Relaxed structures: In0.5Ga0.5As0.9375Sb0.0625/Al0.0625Ga0.9375As0.5625Sb0.4375 on InP(001)

Each layer is strained to the substrate's lattice, and an alloy is one quasirandom cell.

A superlattice of the two layers (Al2As38Ga32In14Sb10), relaxed in r2SCAN:
96
Lattice="8.3226 0 0 0 8.3226 0 0 0 35.1811" pbc="T T T"
Ga 4.143 4.174 0.649
In 0.025 4.106 0.748
In 4.169 8.308 0.717
In 0.001 0.046 0.785
As 6.116 4.154 2.119
As 2.213 4.235 2.202
As 6.229 0.014 2.3
As 2.102 8.232 2.333
Ga 2.127 6.195 3.723
In 2.126 2.112 3.759
In 6.189 2.14 3.781
In 6.207 6.189 3.762
As 0.118 6.131 5.16
As 0.003 2.191 5.286
As 4.05 6.233 5.275
As 4.151 2.079 5.388
Ga 0.044 4.2 6.68
Ga 4.124 4.174 6.673
In 0.035 8.284 6.69
Ga 4.119 8.302 6.681
As 6.227 4.245 7.983
As 2.102 4.151 8.094
As 6.117 8.231 8.091
As 2.202 0.017 8.202
Ga 2.199 6.206 9.468
Ga 6.106 6.198 9.456
Ga 2.126 2.124 9.554
In 6.211 2.114 9.553
Sb 8.314 6.243 10.839
As 0.119 2.086 10.96
As 4.15 6.129 10.963
As 4.052 2.194 11.079
Ga 4.116 4.196 12.52
In 4.109 8.289 12.484
In 0.07 0.042 12.57
In 0.04 4.126 12.577
As 6.129 4.156 13.945
As 6.229 0.016 13.99
As 2.187 4.268 14.087
As 2.112 8.218 14.186
In 6.213 2.089 15.54
In 6.226 6.244 15.526
In 2.108 2.11 15.593
Ga 2.108 6.214 15.621
As 0.065 6.237 17.042
As 8.299 2.09 17.124
As 4.106 6.245 17.083
As 4.184 2.076 17.155
Ga 8.246 4.184 18.443
Al 0.007 8.308 18.446
Ga 4.234 4.163 18.45
Ga 4.155 8.32 18.473
As 2.082 0.01 19.842
As 6.242 8.307 19.815
Sb 2.084 4.157 19.922
As 6.233 4.169 19.885
Ga 6.239 2.039 21.246
Ga 6.175 6.273 21.227
Ga 2.082 1.96 21.349
Ga 2.162 6.37 21.305
As 4.181 2.03 22.67
As 8.303 2.007 22.682
As 4.184 6.3 22.688
Sb 8.313 6.281 22.754
Ga 4.165 4.158 23.96
Ga 4.179 0.014 24.143
Ga -0.001 4.019 24.078
Ga 8.307 0.11 24.259
As 2.114 0.046 25.581
As 6.207 0.048 25.576
Sb 2.118 4.128 25.58
Sb 6.207 4.128 25.584
Ga 2.079 6.349 27
Ga 6.241 6.367 26.973
Ga 2.19 1.986 27.11
Ga 6.136 1.967 27.091
As 4.179 2.012 28.561
Sb 8.308 2.015 28.572
Sb 4.178 6.287 28.554
Sb 8.301 6.316 28.574
Ga 4.246 4.041 29.939
Ga 8.207 4.159 30.044
Ga 4.166 0.098 30.101
Al 8.318 0.013 30.273
Sb 2.105 4.131 31.442
As 2.143 0.046 31.547
As 6.188 4.117 31.462
As 6.176 0.038 31.553
Ga 6.104 6.215 32.818
Ga 2.225 6.31 32.885
Ga 2.098 2.031 33.013
Ga 6.207 2.1 32.967
Sb 8.31 6.252 34.222
As 8.316 2.062 34.313
As 4.152 2.155 34.4
As 4.18 6.169 34.355
